Relaxed structures from a DFT study of these cases:
- an O vacancy with 2 N in place of 2 O beside it near the interface of amorphous SiO2 on amorphous InGaZnO4 (model 2)
- an O vacancy near the interface of amorphous SiO2 on amorphous InGaZnO4 (model 2)

They can include metastable forms and reference structures, such as a clean host or a free molecule. Learned potentials proposed many of the starting structures, and made any amorphous part.

A periodic cell (Ga20In20N2O147Si35Zn20, charge +2), relaxed in r2SCAN:
244
Lattice="11 0 0 0 11 0 0 0 26.7144" pbc="T T T"
O 4.784 3.109 0.003
In 8.344 5.715 0.071
O 1.347 6.957 0.108
In 0.003 9.113 0.061
O 3.606 9.146 0.128
Zn 9.007 1.159 0.23
O 7.007 1.408 0.185
Zn 10.729 3.443 0.614
O 7.261 3.912 0.577
O 6.702 6.881 0.743
O 6.829 9.453 0.907
Zn 5.903 0.12 0.989
O 9.762 10.576 1.001
Ga 2.574 10.572 1.093
Zn 2.841 7.701 1.213
O 9.873 7.844 1.318
Zn 2.378 2.616 1.741
Zn 0.042 6.325 1.673
O 4.237 0.091 1.819
O 9.546 2.408 1.812
O 3.954 6.303 1.756
O 1.539 9.149 1.789
O 0.993 4.172 1.995
O 1.617 0.892 2.112
O 9.167 5.374 2.113
In 8.562 9.239 2.24
Zn 10.548 0.758 2.473
In 7.948 3.466 2.647
In 5.777 6.683 2.621
O 3.433 3.38 3.111
O 1.203 6.764 3.215
In 2.827 5.356 3.257
O 6.598 2.077 3.408
O 7.59 7.686 3.415
Ga 4.568 10.286 3.487
O 8.947 10.861 3.529
Ga 1.604 8.57 3.611
O 6.838 5.112 3.655
O 3.532 8.763 3.682
In 0.155 3.614 3.838
Ga 8.594 6.049 3.797
O 6.373 10.238 3.753
Zn 1.938 0.772 4.149
Zn 4.813 2.453 4.067
O 0.245 1.649 4.29
Ga 7.372 0.719 4.422
O 4.484 6.294 4.419
O 3.838 0.659 4.491
O 9.264 4.103 4.458
O 0.886 10.005 4.575
Zn 6.91 8.751 5.098
Zn 10.068 0.125 5.161
O 1.624 4.681 5.171
Ga 5.821 5.226 5.354
O 9.485 6.591 5.398
Ga 3.794 7.801 5.448
O 8.633 1.401 5.642
O 1.856 7.866 5.56
O 4.695 3.715 5.713
O 6.684 6.864 5.967
O 5.051 9.101 5.958
In 0.477 6.382 6.083
O 8.341 9.662 6.088
Ga 2.882 3.683 6.226
O 6.159 1.065 6.27
Ga 1.101 9.527 6.445
In 4.315 0.118 6.518
O 2.573 1.864 6.465
In 9.071 3.251 6.512
O 7.199 4.423 6.477
Ga 8.202 6.086 6.787
O 0.025 0.023 6.904
O 3.978 6.732 6.987
Zn 7.819 0.4 7.277
Zn 6.198 2.83 7.301
O 0.027 3.072 7.271
O 2.681 9.923 7.282
Ga 0.973 1.498 7.375
Zn 5.692 7.646 7.536
O 10.893 8.375 7.456
Ga 9.066 8.886 7.555
O 9.465 5.142 7.884
O 2.847 4.166 8.034
O 8.05 2.254 8.14
O 1.173 6.185 8.115
O 8.187 7.373 8.2
Ga 3.084 6.034 8.383
O 4.353 0.629 8.616
Zn 0.347 4.444 8.605
Zn 3.376 2.425 8.826
O 8.35 10.1 8.792
N 5.947 6.004 8.873
O 5.459 8.901 8.948
O 1.637 1.477 9.111
O 5.597 2.95 9.155
Ga 0.652 7.81 9.198
In 3.54 9.689 9.157
N 4.97 5.621 9.449
Ga 8.826 6.045 9.549
O 2.676 7.638 9.637
Ga 8.458 2.636 9.874
O 0.495 9.517 10.082
Zn 9.782 10.516 10.051
O 9.856 1.452 10.154
O 10.334 6.994 10.157
In 7.001 8.887 10.289
In 5.332 1.16 10.373
Ga 0.548 1.973 10.467
O 8.953 4.344 10.473
O 0.806 3.864 10.618
Ga 5.316 4.097 10.65
O 3.769 2.899 10.836
O 7.825 6.972 10.962
O 3.461 10.527 11.075
O 7.281 1.969 11.165
Ga 3.589 7.216 11.269
O 6.038 10.497 11.4
O 8.677 9.666 11.525
Ga 2.435 3.935 11.551
O 5.277 7.825 11.824
In 1.526 10.153 11.777
Zn 10.263 4.63 11.936
O 3.303 5.534 11.94
O 0.925 1.177 12.063
In 9.603 7.863 12.107
O 2.651 8.242 12.47
In 7.539 0.306 12.564
Zn 6.777 3.429 12.557
In 6.69 6.299 12.64
O 10.752 6.27 12.771
In 4.371 9.646 12.833
O 2.24 3.598 13.321
O 0.269 9.064 13.339
Zn 1.245 7.182 13.392
O 6.169 1.9 13.535
O 7.963 4.682 13.54
O 10.194 3.423 13.577
O 8.138 7.505 13.698
O 9.011 0.71 13.83
O 2.386 10.552 13.8
In 0.796 2.099 13.907
In 3.386 5.075 14.168
O 5.618 10.532 14.191
O 5.223 6.171 14.269
Si 1.108 9.884 14.514
Si 9.063 4.042 14.593
Si 5.557 1.052 14.778
O 0.124 0.072 15.051
O 2.126 6.495 15.07
Si 9.473 10.942 15.145
O 4.065 1.571 15.152
Si 8.148 8.041 15.233
O 8.939 9.435 15.21
O 8.239 2.959 15.453
O 4.019 8.211 15.479
Si 5.282 7.189 15.577
O 6.575 8.11 15.631
O 1.586 2.525 15.688
O 9.792 4.965 15.726
O 1.449 8.918 15.753
Si 2.541 7.768 16.029
O 6.478 1.173 16.112
Si 3.105 2.444 16.105
O 3.831 4.005 16.092
O 8.82 7.188 16.407
O 9.058 0.684 16.505
Si 7.905 1.812 16.537
O 5.093 6.201 16.838
Si 9.356 5.814 17.051
Si 4.638 4.745 17.369
O 3.136 1.971 17.628
O 2.637 7.526 17.597
O 5.9 3.878 17.797
O 8.204 5.055 17.891
O 7.95 2.4 18.031
O 10.519 6.183 18.112
O 0.739 0.793 18.391
Si 7.364 3.823 18.506
O 3.652 4.863 18.616
Si 2.008 1.782 18.768
O 1.389 3.191 19.25
Si 2.603 7.925 19.173
O 9.878 9.787 19.255
O 3.006 9.464 19.428
Si 10.865 0.062 19.564
Si 10.853 6.553 19.668
O 1.139 7.525 19.693
O 2.907 1.095 19.928
O 3.662 7.052 20.004
O 7.325 3.857 20.111
Si 3.802 5.458 20.131
O 9.943 1.144 20.367
O 9.71 7.434 20.42
O 0.118 5.158 20.467
Si 2.583 10.62 20.494
Si 1.251 4.005 20.642
Si 9.315 8.995 20.602
O 0.986 10.52 20.616
O 5.243 5.226 20.752
O 2.647 4.752 21
O 7.728 9.044 20.975
Si 6.485 4.43 21.373
Si 9.417 0.591 21.808
O 0.985 2.905 21.801
O 9.851 9.979 21.84
O 7.796 0.531 21.926
O 3.24 10.518 21.937
O 7.373 5.44 22.238
Si 7.274 9.999 22.235
O 5.889 3.227 22.273
O 5.684 9.846 22.319
O 10.059 1.521 22.961
Si 4.433 10.59 22.994
Si 0.476 2.279 23.19
O 4.93 1.062 23.43
O 9.638 4.971 23.45
O 8.828 7.374 23.374
Si 8.265 5.853 23.514
Si 5.349 2.597 23.635
O 7.871 9.708 23.731
O 1.403 1.222 24.031
O 3.985 3.314 24.213
O 0.495 3.476 24.274
O 3.872 9.85 24.309
O 0.948 6.007 24.412
Si 8.895 8.633 24.387
Si 10.786 4.883 24.55
O 6.49 2.802 24.788
O 10.342 9.131 24.84
O 7.53 5.604 24.907
O 3.192 7.327 24.962
O 5.61 8.306 25.442
Si 4.033 8.661 25.362
Si 2.084 6.289 25.524
Si 1.211 1.25 25.65
Si 3.502 3.45 25.74
O 8.196 8.138 25.808
O 2.806 4.884 25.978
O 10.232 4.9 26.112
O 10.789 1.804 26.201
O 2.398 2.313 26.285
O 1.528 10.781 26.259
Si 6.392 2.865 26.406
Si 6.764 8.23 26.543

A periodic cell (Ga20In20N2O147Si35Zn20, charge +1, net moment 1 μB), relaxed in r2SCAN:
244
Lattice="11 0 0 0 11 0 0 0 26.7144" pbc="T T T"
In 0.031 8.993 0.005
O 7.041 1.464 0.122
In 8.469 5.827 0.102
O 3.538 9.012 0.133
Zn 9.062 1.122 0.199
O 7.272 3.97 0.539
Zn 10.768 3.483 0.568
O 6.74 6.918 0.735
O 6.797 9.488 0.887
Zn 5.932 0.203 0.952
O 9.77 10.492 0.956
Ga 2.569 10.472 1.07
Zn 2.702 7.526 1.226
O 9.753 7.715 1.198
Zn 2.404 2.484 1.684
O 3.99 6.191 1.667
O 4.258 0.022 1.751
O 9.603 2.376 1.8
O 1.462 9.132 1.803
O 1.073 4.029 1.976
O 1.647 0.795 2.13
O 9.137 5.269 2.088
In 8.515 9.15 2.181
Zn 10.763 6.537 2.314
Zn 10.601 0.647 2.398
In 7.916 3.398 2.54
In 5.753 6.602 2.571
O 3.568 3.249 2.95
O 1.527 6.79 2.963
In 2.858 5.166 3.122
O 6.631 1.907 3.235
O 7.516 7.591 3.403
Ga 4.577 10.211 3.406
O 8.967 10.685 3.513
O 6.786 5.015 3.648
Ga 1.678 8.559 3.627
In 0.024 3.518 3.685
O 3.581 8.691 3.675
O 6.369 10.117 3.75
Ga 8.539 5.943 3.786
Zn 4.875 2.308 3.95
Zn 1.927 0.764 4.225
O 0.177 1.573 4.22
Ga 7.397 0.599 4.314
O 3.862 0.573 4.434
O 9.147 3.999 4.397
O 4.452 6.179 4.408
O 10.12 6.704 4.365
O 0.936 9.952 4.629
O 1.617 4.516 4.991
Zn 10.121 0.044 5.097
Zn 6.901 8.645 5.06
Ga 5.756 5.103 5.331
O 8.627 1.265 5.539
Ga 3.766 7.635 5.454
O 4.685 3.528 5.569
O 1.858 7.766 5.561
In 0.433 6.198 5.944
Ga 2.841 3.473 6.023
O 6.717 6.76 6.002
O 5.019 8.962 5.97
O 6.138 0.913 6.165
O 8.255 9.441 6.228
O 2.338 1.695 6.266
In 9.055 3.126 6.4
In 4.282 0.03 6.45
O 7.098 4.282 6.534
Ga 1.081 9.44 6.492
O 9.717 5.292 6.901
O 10.947 10.931 6.904
Ga 7.999 5.866 6.97
O 4.115 6.552 7.042
Zn 7.811 0.214 7.179
Zn 6.132 2.622 7.219
O 2.673 9.922 7.288
Ga 0.819 1.46 7.387
O 10.88 3.031 7.452
Zn 5.617 7.743 7.479
O 10.855 8.328 7.578
Ga 9.02 8.723 7.708
O 3 3.907 7.79
O 1.258 6.07 7.936
O 8.014 2.004 7.98
Ga 3.044 5.718 8.279
O 8.12 7.106 8.359
O 4.431 0.75 8.549
Zn 10.904 4.669 8.64
Zn 3.157 2.294 8.82
O 8.273 9.918 8.908
O 5.396 8.777 9.018
O 1.494 1.344 9.123
O 5.992 3.186 9.095
Ga 0.665 7.7 9.236
In 3.559 9.792 9.178
Ga 8.248 2.615 9.694
O 8.898 4.347 9.689
O 2.434 8.052 9.722
Ga 8.799 6.154 9.868
O 10.606 6.351 9.894
N 3.68 5.588 10.048
O 9.752 1.529 10.092
Ga 5.122 4.388 10.147
Zn 9.599 10.617 10.183
In 5.324 1.407 10.389
In 6.87 8.965 10.445
Ga 0.451 2.046 10.473
O 10.959 9.162 10.496
O 3.85 2.921 10.622
O 0.866 3.861 10.776
O 3.349 10.746 11.015
O 8.019 7.196 11.136
O 7.28 2.063 11.205
Ga 3.576 7.186 11.187
Ga 2.661 4.282 11.37
O 5.921 10.678 11.372
N 6.079 4.805 11.717
O 8.486 9.834 11.69
In 1.47 10.108 11.679
O 5.308 7.954 11.829
O 0.738 1.081 11.995
Zn 10.795 4.797 12.167
In 9.676 8.214 12.314
O 2.763 5.919 12.427
O 2.753 8.47 12.411
In 7.434 0.408 12.656
Zn 6.989 3.449 12.738
O 10.798 6.556 12.744
In 6.721 6.51 12.79
In 4.346 9.832 12.751
O 2.693 3.474 13.095
Zn 1.46 7.248 13.351
O 0.347 9.187 13.41
O 6.169 2 13.621
O 8.223 4.733 13.575
In 1.193 2.073 13.737
O 10.506 3.506 13.656
O 8.19 7.63 13.819
O 2.373 10.822 13.794
O 8.933 0.745 13.934
O 5.656 10.615 14.176
In 3.352 5.073 14.276
O 5.247 6.255 14.388
Si 1.172 10.048 14.546
Si 9.3 4.083 14.629
Si 5.616 1.107 14.853
O 0.162 0.201 15.093
Si 9.526 0.023 15.213
O 2.16 6.592 15.174
O 4.133 1.567 15.293
O 9.052 9.49 15.339
Si 8.201 8.131 15.365
O 1.748 2.787 15.54
O 8.439 3.013 15.496
O 4.073 8.308 15.618
Si 5.32 7.275 15.679
O 9.959 5.037 15.789
O 6.627 8.194 15.755
O 1.57 9.091 15.774
O 6.586 1.254 16.144
Si 3.182 2.537 16.145
Si 2.574 7.875 16.101
O 3.969 4.058 16.158
O 8.873 7.226 16.495
O 9.134 0.728 16.604
Si 8.02 1.887 16.574
O 5.152 6.3 16.962
Si 9.466 5.861 17.1
Si 4.717 4.828 17.444
O 3.067 2.031 17.646
O 2.595 7.631 17.678
O 5.976 3.971 17.893
O 8.321 5.092 17.943
O 8.012 2.467 18.074
O 10.616 6.247 18.17
O 0.71 0.843 18.409
Si 7.453 3.889 18.564
O 3.666 4.898 18.643
Si 1.965 1.839 18.798
O 1.35 3.255 19.262
Si 2.604 7.989 19.256
O 9.868 9.813 19.259
O 3.025 9.52 19.533
Si 10.835 0.101 19.571
Si 10.879 6.611 19.737
O 1.149 7.601 19.82
O 2.873 1.161 19.956
O 3.664 7.083 20.052
O 7.41 3.928 20.17
Si 3.808 5.489 20.159
O 9.898 1.177 20.361
O 9.688 7.469 20.44
O 0.13 5.214 20.538
Si 9.283 9.028 20.601
O 0.957 10.583 20.637
Si 2.555 10.694 20.554
Si 1.248 4.044 20.674
O 5.263 5.253 20.743
O 2.66 4.765 21.026
O 7.689 9.087 20.95
Si 6.495 4.465 21.395
Si 9.376 0.623 21.802
O 0.979 2.904 21.792
O 9.812 10.013 21.837
O 7.754 0.571 21.906
O 3.186 10.625 22.01
O 5.874 3.229 22.232
Si 7.224 10.039 22.21
O 7.313 5.481 22.312
O 5.631 9.896 22.296
O 10.036 1.537 22.955
Si 4.41 10.639 23.038
Si 0.466 2.273 23.179
O 9.624 4.991 23.411
O 8.82 7.415 23.361
O 4.944 1.095 23.478
Si 8.27 5.893 23.542
Si 5.347 2.642 23.62
O 7.828 9.744 23.696
O 1.397 1.213 24.006
O 3.982 3.37 24.176
O 0.483 3.472 24.249
O 0.957 5.998 24.272
Si 8.871 8.689 24.36
O 3.88 9.895 24.362
Si 10.791 4.892 24.497
O 6.509 2.885 24.74
O 3.236 7.32 24.791
O 10.317 9.19 24.803
O 7.594 5.667 24.963
Si 2.078 6.348 25.383
O 5.593 8.307 25.428
Si 4.011 8.637 25.351
Si 1.238 1.238 25.631
Si 3.493 3.506 25.707
O 8.173 8.227 25.781
O 2.766 4.934 25.919
O 10.268 4.905 26.054
O 10.821 1.795 26.192
O 2.419 2.327 26.238
O 1.56 10.773 26.233
Si 6.413 2.932 26.358
Si 6.744 8.256 26.525
O 1.331 7.125 26.593
O 4.797 3.163 26.66

A periodic cell (Ga20In20N2O147Si35Zn20, charge +4), relaxed in r2SCAN:
244
Lattice="11 0 0 0 11 0 0 0 26.7144" pbc="T T T"
O 4.812 3.127 0
O 1.354 6.955 0.141
In 0.032 9.15 0.065
Zn 9.034 1.214 0.212
O 7.041 1.409 0.246
O 3.682 9.185 0.173
O 7.303 3.898 0.542
Zn 10.784 3.512 0.584
O 6.676 6.862 0.716
O 6.867 9.452 0.882
Zn 5.918 0.099 1.023
O 9.772 10.632 0.978
Ga 2.627 10.596 1.104
Zn 2.87 7.733 1.189
O 9.972 7.937 1.417
Zn 2.484 2.631 1.694
Zn 0.06 6.362 1.699
O 3.91 6.306 1.769
O 1.577 9.173 1.793
O 4.256 0.158 1.875
O 9.667 2.514 1.91
O 1.059 4.273 1.982
O 1.639 0.934 2.103
O 9.165 5.431 2.075
In 8.596 9.296 2.215
Zn 10.607 0.77 2.43
In 7.962 3.542 2.618
In 5.76 6.705 2.58
O 3.5 3.382 3.084
In 2.816 5.331 3.255
O 6.651 2.16 3.441
O 1.127 6.805 3.411
O 7.579 7.75 3.363
O 9.045 10.905 3.536
O 6.857 5.182 3.637
Ga 1.628 8.646 3.605
O 3.564 8.819 3.638
Ga 4.595 10.371 3.565
In 0.091 3.587 3.7
Ga 8.6 6.127 3.746
O 6.425 10.345 3.705
Zn 1.991 0.808 4.092
Zn 4.855 2.497 4.121
Ga 7.493 0.779 4.342
O 0.339 1.708 4.349
O 4.509 6.348 4.393
O 9.309 4.198 4.479
O 3.843 0.722 4.586
O 0.946 10.065 4.594
Zn 6.977 8.831 4.978
Zn 10.161 0.27 5.182
O 1.687 4.672 5.154
Ga 5.855 5.306 5.338
O 9.486 6.72 5.337
Ga 3.832 7.864 5.359
O 1.949 7.974 5.625
O 8.643 1.461 5.654
O 4.705 3.825 5.715
In 0.529 6.441 5.732
O 5.043 9.237 5.856
O 6.718 6.975 5.961
O 8.252 9.774 6.1
Ga 2.936 3.787 6.305
O 6.107 1.191 6.379
O 7.237 4.523 6.429
In 9.094 3.317 6.529
Ga 1.193 9.612 6.477
In 4.311 0.254 6.668
O 2.773 1.985 6.749
Ga 8.254 6.181 6.747
O 0.138 0.124 6.899
O 4.104 6.815 6.955
Zn 7.753 0.494 7.285
Zn 6.183 2.967 7.324
O 0.047 3.071 7.328
Zn 5.718 8.001 7.287
O 10.892 8.537 7.423
O 2.749 9.994 7.424
Ga 1.075 1.56 7.457
Ga 9.098 8.996 7.484
O 9.455 5.174 7.832
O 1.057 6.334 7.886
O 8.009 2.334 8.149
O 2.732 4.377 8.105
Ga 2.916 6.236 8.147
O 8.273 7.465 8.202
Zn 0.541 4.493 8.504
N 6.319 5.806 8.816
O 8.412 10.162 8.786
Zn 3.564 2.424 8.896
O 4.526 0.593 8.952
O 5.304 3.394 8.962
O 5.468 8.706 8.979
Ga 0.576 7.844 9.09
O 1.728 1.518 9.197
N 5.311 6.032 9.18
In 3.66 9.676 9.281
Ga 8.965 5.978 9.499
O 2.723 7.494 9.604
Ga 8.406 2.622 9.889
O 0.54 9.512 10.014
In 7.197 8.813 10.058
Zn 9.795 10.508 10.123
O 10.466 6.879 10.169
O 9.778 1.439 10.279
O 9.041 4.29 10.421
Ga 0.519 1.912 10.479
O 0.886 3.761 10.683
Ga 5.639 3.801 10.751
O 7.831 6.849 10.834
In 5.102 0.915 11.025
O 3.978 2.741 11.033
O 6.939 2.336 11.059
Ga 3.494 7.052 11.289
O 3.528 10.316 11.324
O 6.27 10.27 11.323
O 8.824 9.412 11.509
Ga 2.531 3.739 11.576
In 1.472 9.989 11.789
Zn 10.314 4.415 11.902
O 0.892 1.008 12.039
O 3.146 5.413 12.001
O 5.106 7.652 11.973
In 9.55 7.558 12.087
In 6.522 5.908 12.371
O 2.421 8.043 12.425
O 10.611 6.008 12.886
In 7.433 10.151 12.95
Zn 7.389 2.592 13.034
In 4.1 9.214 13.178
O 5.708 1.721 13.345
O 2.323 3.336 13.343
O 0.097 8.82 13.332
O 8.016 4.446 13.437
Zn 1.131 6.928 13.41
O 10.247 3.236 13.596
O 7.881 7.41 13.555
O 8.557 0.692 13.746
In 0.855 1.91 13.889
O 2.192 10.337 13.855
In 3.331 4.878 14.208
O 5.169 5.919 14.239
O 5.557 10.319 14.195
Si 0.868 9.666 14.501
Si 9.138 3.974 14.559
Si 5.384 0.898 14.707
O 8.52 9.437 14.909
O 10.848 10.896 14.891
Si 9.216 10.927 15.026
O 2.041 6.314 15.097
Si 7.98 7.888 15.11
O 3.894 1.245 15.225
O 3.905 8.048 15.282
O 8.234 2.879 15.364
Si 5.163 6.965 15.497
O 1.478 2.278 15.736
O 9.803 4.902 15.707
O 6.458 7.874 15.652
O 1.276 8.733 15.743
O 6.382 1.201 15.949
Si 2.435 7.634 15.998
O 3.733 3.776 16.1
Si 3 2.22 16.159
O 8.886 7.184 16.211
O 8.882 0.575 16.44
Si 7.803 1.785 16.477
O 4.834 6.061 16.777
Si 9.313 5.806 16.982
Si 4.496 4.59 17.366
O 2.662 7.532 17.555
O 3.067 1.831 17.696
O 8.079 5.076 17.728
O 5.826 3.821 17.756
O 7.889 2.406 17.945
O 10.408 6.184 18.093
O 0.666 0.713 18.443
Si 7.303 3.835 18.432
O 3.556 4.731 18.635
Si 1.93 1.697 18.839
Si 2.58 7.881 19.151
O 1.327 3.128 19.264
O 9.784 9.743 19.308
O 2.985 9.411 19.442
O 1.098 7.476 19.611
Si 10.807 10.982 19.626
Si 10.799 6.526 19.654
O 2.812 1.033 20.02
O 7.317 3.893 20.03
O 3.622 6.971 19.957
Si 3.743 5.38 20.132
O 9.925 1.088 20.441
O 0.065 5.12 20.423
O 9.685 7.393 20.453
Si 2.528 10.529 20.538
Si 1.188 3.966 20.644
O 0.934 10.384 20.639
O 5.191 5.152 20.737
Si 9.261 8.943 20.667
O 2.582 4.71 21.018
O 7.682 8.983 21.057
Si 6.495 4.433 21.329
O 0.904 2.884 21.811
Si 9.388 0.543 21.88
O 9.812 9.926 21.904
O 7.766 0.486 21.993
O 3.194 10.406 21.974
O 7.402 5.473 22.142
O 5.98 3.228 22.274
Si 7.241 9.956 22.307
O 5.653 9.809 22.391
O 10.032 1.478 23.032
Si 4.396 10.587 23.007
Si 0.441 2.267 23.215
O 4.873 1.09 23.339
O 9.654 4.976 23.41
Si 8.27 5.846 23.449
O 8.851 7.367 23.372
Si 5.376 2.588 23.605
O 7.844 9.67 23.807
O 1.401 1.23 24.05
O 4.037 3.348 24.2
O 0.485 3.48 24.288
O 0.962 6.022 24.42
Si 8.91 8.605 24.406
O 3.867 9.924 24.381
Si 10.792 4.902 24.523
O 6.504 2.706 24.788
O 7.497 5.559 24.817
O 10.347 9.126 24.863
O 3.184 7.381 25.011
O 5.631 8.325 25.426
Si 4.057 8.701 25.383
Si 2.091 6.306 25.537
Si 1.24 1.272 25.666
Si 3.542 3.479 25.719
O 8.232 8.047 25.834
O 2.834 4.904 25.969
O 10.219 4.931 26.084
O 10.828 1.838 26.248
O 2.436 2.338 26.283
O 1.555 10.803 26.285
Si 6.411 2.837 26.399
Si 6.778 8.222 26.53
In 8.31 5.703 26.69

A periodic cell (Ga20In20N2O147Si35Zn20, charge +2), relaxed in r2SCAN:
244
Lattice="11 0 0 0 11 0 0 0 26.7144" pbc="T T T"
O 4.774 3.106 0.003
In 8.326 5.681 0.015
O 1.346 6.971 0.073
In 0.018 9.116 0.066
O 3.63 9.12 0.127
Zn 9.009 1.163 0.2
O 7.002 1.398 0.19
Zn 10.735 3.437 0.558
O 7.252 3.9 0.575
O 6.686 6.857 0.686
O 6.838 9.44 0.853
Zn 5.897 0.088 0.957
O 9.763 10.588 0.984
Ga 2.581 10.562 1.081
Zn 2.837 7.675 1.2
O 9.909 7.877 1.363
Zn 0.049 6.316 1.625
Zn 2.369 2.594 1.693
O 4.241 0.078 1.803
O 9.565 2.409 1.783
O 3.933 6.262 1.754
O 1.554 9.142 1.778
O 1.001 4.152 1.941
O 9.171 5.379 2.027
O 1.622 0.875 2.113
In 8.548 9.258 2.199
Zn 10.556 0.751 2.451
In 7.967 3.462 2.636
In 5.753 6.665 2.563
O 3.407 3.34 3.088
O 1.244 6.734 3.147
In 2.817 5.314 3.27
O 7.52 7.7 3.317
O 6.628 2.08 3.423
Ga 4.572 10.246 3.459
O 8.939 10.843 3.528
O 6.839 5.13 3.602
Ga 1.609 8.52 3.591
Ga 8.597 6.108 3.664
O 3.538 8.718 3.677
O 6.383 10.229 3.689
In 0.146 3.569 3.756
Zn 4.819 2.418 3.969
Zn 1.934 0.742 4.172
O 0.221 1.61 4.276
Ga 7.363 0.699 4.442
O 9.275 4.088 4.377
O 4.472 6.252 4.441
O 3.863 0.635 4.456
O 0.956 9.949 4.588
Zn 6.96 8.738 4.997
Zn 10.065 0.048 5.124
O 1.598 4.574 5.155
O 9.483 6.747 5.165
Ga 5.843 5.218 5.315
Ga 3.782 7.751 5.442
O 1.853 7.745 5.577
O 8.663 1.371 5.665
O 4.661 3.665 5.66
O 5.056 9.095 5.881
O 6.709 6.876 5.973
Ga 2.825 3.48 6.135
O 8.307 9.61 6.1
O 6.194 0.962 6.186
In 0.388 6.288 6.164
O 2.426 1.643 6.381
In 9.142 3.249 6.447
O 7.26 4.433 6.355
Ga 1.158 9.425 6.446
In 4.304 0.064 6.471
Ga 8.325 6.093 6.609
O 10.95 10.842 6.867
Zn 6.221 2.79 7.003
O 4.094 6.815 7.073
Zn 7.867 0.412 7.3
O 9.871 5.184 7.258
O 2.72 9.852 7.349
Ga 0.823 1.327 7.391
Zn 5.776 7.868 7.379
O 10.916 8.293 7.447
O 10.921 2.881 7.493
Ga 9.115 8.876 7.547
O 2.612 3.752 7.963
O 7.993 2.321 8.135
O 8.352 7.235 8.143
O 1.288 6.223 8.222
Ga 3.13 6.378 8.533
O 4.468 0.624 8.58
Zn 0.581 4.365 8.599
Zn 3.064 1.935 8.73
O 5.395 3.204 8.662
O 8.396 10.089 8.769
O 5.52 8.769 8.983
Ga 4.055 4.327 9.146
N 6.763 5.374 9.087
O 1.396 1.166 9.165
Ga 0.68 7.896 9.221
In 3.696 9.755 9.249
N 6.013 5.884 9.715
Ga 8.944 6.314 9.705
Ga 8.515 2.851 9.813
O 2.733 7.815 9.766
O 0.463 9.605 10.015
Zn 9.756 10.601 10.085
In 5.493 1.709 10.176
O 9.746 1.557 10.297
O 9.205 4.541 10.262
O 10.45 7.137 10.285
In 6.973 9.112 10.395
Ga 0.487 2.02 10.523
O 3.684 3.002 10.509
O 0.909 3.846 10.626
O 7.889 7.232 10.981
O 7.235 2.502 11.128
O 3.423 10.52 11.147
O 6.109 10.947 11.087
Ga 3.594 7.351 11.439
Ga 2.522 3.986 11.574
O 8.641 9.857 11.586
In 1.473 10.164 11.731
O 5.252 8.103 11.873
O 3.155 5.682 12.043
O 0.945 1.169 12.051
Zn 10.101 4.705 12.143
In 9.537 8.025 12.27
In 7.486 0.623 12.467
In 6.552 6.347 12.592
O 2.618 8.341 12.633
Zn 6.83 3.808 12.702
O 10.693 6.389 12.851
In 4.245 9.806 12.979
O 2.644 3.456 13.298
O 0.223 9.19 13.271
Zn 1.252 7.155 13.44
O 6.206 2.177 13.527
O 8.492 4.585 13.506
O 10.607 3.36 13.698
O 8.005 7.542 13.719
O 8.82 0.671 13.927
In 1.161 1.986 13.931
O 2.3 10.717 13.886
O 5.681 10.769 14.036
In 3.495 5.111 14.204
O 5.146 6.399 14.378
Si 1.02 9.941 14.512
Si 5.622 1.257 14.73
Si 9.442 3.959 14.683
O 0.044 0.112 15.073
O 2.19 6.519 15.1
O 4.116 1.658 15.17
Si 9.4 10.899 15.18
Si 8.096 8.027 15.266
O 9.049 9.329 15.251
O 8.545 2.947 15.565
O 3.966 8.406 15.598
O 1.702 2.647 15.74
Si 5.24 7.382 15.68
O 6.554 8.288 15.726
O 1.351 8.898 15.685
O 10.082 4.96 15.815
Si 2.497 7.823 16.049
O 6.522 1.349 16.067
O 3.953 4.087 16.148
Si 3.214 2.543 16.174
O 8.684 7.021 16.363
O 8.978 0.554 16.587
Si 7.986 1.823 16.573
O 5.062 6.384 16.944
Si 9.489 5.812 17.065
Si 4.741 4.871 17.405
O 2.53 7.591 17.622
O 3.23 2.012 17.679
O 6.076 4.078 17.733
O 8.494 4.966 18.012
O 7.946 2.371 18.083
O 10.603 6.399 18.087
O 0.789 0.85 18.408
Si 7.473 3.842 18.529
O 3.764 4.852 18.666
Si 2.067 1.834 18.788
O 1.441 3.249 19.244
Si 2.61 7.982 19.195
O 9.919 9.836 19.259
O 3.018 9.523 19.436
Si 10.894 0.12 19.567
Si 10.886 6.637 19.677
O 1.186 7.582 19.817
O 2.936 1.149 19.972
O 3.718 7.105 19.956
O 7.307 3.868 20.122
Si 3.833 5.516 20.152
O 9.949 1.191 20.363
O 0.108 5.198 20.415
O 9.727 7.488 20.436
Si 2.599 10.668 20.513
Si 1.261 4.072 20.624
Si 9.337 9.049 20.6
O 1.002 10.589 20.639
O 5.242 5.29 20.843
O 2.636 4.851 20.998
O 7.748 9.097 20.968
Si 6.497 4.463 21.383
Si 9.428 0.638 21.806
O 0.998 2.969 21.788
O 9.865 10.029 21.846
O 7.809 0.569 21.955
O 3.254 10.527 21.953
O 7.423 5.477 22.2
Si 7.296 10.03 22.242
O 5.922 3.257 22.292
O 5.706 9.867 22.338
O 10.078 1.571 22.953
Si 4.449 10.608 23.003
Si 0.505 2.313 23.167
O 4.938 1.083 23.429
O 9.668 4.964 23.42
O 8.888 7.38 23.368
Si 8.307 5.864 23.479
Si 5.363 2.615 23.635
O 7.893 9.708 23.734
O 1.424 1.235 24
O 3.997 3.335 24.207
O 0.539 3.491 24.275
O 3.887 9.878 24.327
O 0.963 6.026 24.378
Si 8.927 8.638 24.38
Si 10.812 4.894 24.523
O 6.496 2.801 24.798
O 10.363 9.153 24.847
O 7.541 5.597 24.853
O 3.206 7.336 24.937
Si 4.05 8.663 25.348
O 5.628 8.304 25.395
Si 2.094 6.302 25.494
Si 1.221 1.246 25.617
Si 3.501 3.461 25.728
O 8.225 8.111 25.794
O 2.807 4.896 25.964
O 10.246 4.913 26.081
O 10.793 1.791 26.164
O 1.548 10.784 26.241
O 2.396 2.319 26.265
Si 6.382 2.85 26.411
Si 6.776 8.211 26.498
